Relaxed structures: I-4 ZnGa2Se4(100) on Fm-3m HgF2(100)

1 cell of ZnGa2Se4(100) on 4 of HgF2(100), with [010] along [001]; the film is strained by +1.9% and +0.1% in the plane and −0.9% along its normal. The learned potential PET-MAD placed the film on the substrate, for up to three pairs of terminations. DFT then relaxed up to 6 Å on each side of the interface, with the rest of the substrate held and the rest of the film rigid, and the same atoms of each slab alone.

The interface (64 F, 14 Ga, 32 Hg, 28 Se and 7 Zn atoms), relaxed in r2SCAN+rVV10:
145
Lattice="3.9174 3.9174 0 -7.8347 7.8347 0 0 0 56" pbc="T T F"
F -1.977 4.426 7.225
F 1.94 4.426 7.225
F -5.895 8.344 7.225
F -1.977 8.344 7.225
Hg -1.966 2.237 8.351
Hg 1.951 2.237 8.351
Hg -5.883 6.154 8.351
Hg -1.966 6.154 8.351
F -0.007 1.932 9.775
F -1.964 3.822 9.823
F 1.953 3.822 9.823
F -3.925 5.849 9.775
F -0.007 5.849 9.775
F -5.882 7.74 9.823
F -1.964 7.74 9.823
F -3.925 9.766 9.775
Hg -0.002 3.913 11.176
Hg -3.919 7.831 11.176
Hg -0.002 7.831 11.176
Hg -3.919 11.748 11.176
F 0 1.959 12.558
F -1.959 3.917 12.558
F 1.959 3.917 12.558
F -3.917 5.876 12.558
F 0 5.876 12.558
F -5.876 7.835 12.558
F -1.959 7.835 12.558
F -3.917 9.793 12.558
Hg -1.959 1.959 13.943
Hg 1.959 1.959 13.943
Hg -5.876 5.876 13.943
Hg -1.959 5.876 13.943
F 0 1.959 15.328
F -1.959 3.917 15.328
F 1.959 3.917 15.328
F -3.917 5.876 15.328
F 0 5.876 15.328
F -5.876 7.835 15.328
F -1.959 7.835 15.328
F -3.917 9.793 15.328
Hg 0 0 16.713
Hg -3.917 3.917 16.713
Hg 0 3.917 16.713
Hg -3.917 7.835 16.713
F 0 1.959 18.098
F -1.959 3.917 18.098
F 1.959 3.917 18.098
F -3.917 5.876 18.098
F 0 5.876 18.098
F -5.876 7.835 18.098
F -1.959 7.835 18.098
F -3.917 9.793 18.098
Hg -1.959 1.959 19.483
Hg 1.959 1.959 19.483
Hg -5.876 5.876 19.483
Hg -1.959 5.876 19.483
F 0 1.959 20.868
F -1.959 3.917 20.868
F 1.959 3.917 20.868
F -3.917 5.876 20.868
F 0 5.876 20.868
F -5.876 7.835 20.868
F -1.959 7.835 20.868
F -3.917 9.793 20.868
Hg 0 0 22.253
Hg -3.917 3.917 22.253
Hg 0 3.917 22.253
Hg -3.917 7.835 22.253
F -3.899 5.886 23.58
F 0.029 5.885 23.552
F -5.873 7.862 23.594
F -1.973 7.868 23.61
F -0.062 1.91 23.733
F -1.916 3.921 23.654
F 1.918 3.859 23.746
F -3.922 9.825 23.698
Hg -1.928 5.885 24.955
Hg -1.981 9.793 24.986
Hg -1.931 2.008 25.053
Hg -5.882 9.778 25.053
F -3.948 5.842 26.226
F 0.071 5.894 26.234
F -5.996 7.816 26.318
F -1.922 7.793 26.335
F -1.919 3.966 26.472
F 0.145 2.199 26.608
F -4.022 9.696 26.553
F 2.144 4.057 26.664
Hg -3.982 4.016 27.73
Hg -3.954 7.82 27.724
Hg -0.02 0.05 27.887
Hg -0.037 3.979 27.895
F -2.315 9.221 28.777
F -6.093 7.908 29.107
F -0.457 2.035 29.393
Se 0.208 5.952 29.414
Se -3.665 6.033 29.463
F -4.151 10.471 30.053
Ga -6.26 6.339 30.342
Ga -1.755 6.24 30.846
Zn -1.63 2.182 30.878
Se -5.877 8.192 31.986
Se -1.823 8.323 31.981
Se 2.055 4.014 32.071
Se -1.894 4.211 32.181
Zn -3.849 8.081 33.356
Ga 0.117 0.224 33.472
Ga 0.134 4.178 33.513
Se -3.83 6.028 34.74
Se 0.06 6.269 34.719
Se 0.194 2.202 34.9
Se -3.922 10.035 34.904
Zn -1.884 2.229 36.176
Ga -5.79 6.14 36.171
Ga -1.877 6.142 36.166
Se 2.035 4.064 37.484
Se -5.812 8.193 37.454
Se -1.965 4.208 37.631
Se -1.775 8.102 37.595
Ga 0.081 0.266 38.907
Ga 0.086 4.181 38.913
Zn -3.843 8.105 38.918
Se -3.841 6.022 40.226
Se 0.064 6.234 40.196
Se 0.184 2.226 40.337
Se -3.924 10.085 40.372
Ga -1.877 6.142 41.649
Zn -1.884 2.229 41.66
Ga -5.79 6.14 41.655
Se -5.812 8.193 42.937
Se 2.035 4.064 42.968
Se -1.954 4.197 43.108
Se -1.78 8.109 43.079
Ga 0.08 0.289 44.391
Ga 0.106 4.182 44.407
Zn -3.873 8.132 44.396
Se -3.725 6.069 45.689
Se -0.028 6.213 45.677
Se 0.186 2.221 45.852
Se -3.931 10.115 45.897
Ga -1.804 9.51 46.808
Zn -1.954 2.78 46.904
Ga -1.844 6.072 47.379
Se -1.96 8.119 48.621
Se -1.789 4.189 48.729

The strained slab of I-4 ZnGa2Se4(100) alone (14 Ga, 28 Se and 7 Zn atoms), relaxed in r2SCAN+rVV10:
49
Lattice="3.9174 3.9174 0 -7.8347 7.8347 0 0 0 33.6" pbc="T T F"
Se 0.06 6.056 6.995
Se -3.86 6.236 7.111
Ga -1.82 6.126 8.34
Zn 1.462 6.252 8.824
Ga -5.25 6.068 8.921
Se -5.869 8.202 9.811
Se 2.023 4.092 9.854
Se -1.832 8.006 10.037
Se -1.967 4.317 10.053
Ga 0.041 0.282 11.307
Ga 0.07 4.159 11.31
Zn -3.896 8.175 11.336
Se -3.864 6.059 12.623
Se 0.054 6.225 12.598
Se 0.185 2.223 12.744
Se -3.959 10.123 12.79
Ga -1.892 6.157 14.045
Zn -1.899 2.244 14.056
Ga -5.805 6.155 14.05
Se -5.827 8.208 15.333
Se 2.02 4.079 15.364
Se -1.98 4.223 15.51
Se -1.789 8.117 15.474
Ga 0.067 0.281 16.787
Ga 0.071 4.196 16.792
Zn -3.858 8.12 16.797
Se -3.856 6.037 18.105
Se 0.049 6.249 18.075
Se 0.169 2.241 18.216
Se -3.939 10.1 18.252
Zn -1.899 2.244 19.539
Ga -5.805 6.155 19.534
Ga -1.892 6.157 19.529
Se 2.02 4.079 20.847
Se -5.827 8.208 20.817
Se -1.969 4.212 20.987
Se -1.795 8.124 20.959
Ga 0.066 0.304 22.27
Ga 0.091 4.197 22.286
Zn -3.888 8.147 22.275
Se -3.74 6.084 23.569
Se -0.043 6.228 23.556
Se 0.171 2.237 23.731
Se -3.945 10.13 23.776
Ga -1.819 9.525 24.687
Zn -1.969 2.795 24.783
Ga -1.859 6.088 25.258
Se -1.974 8.135 26.5
Se -1.804 4.204 26.608
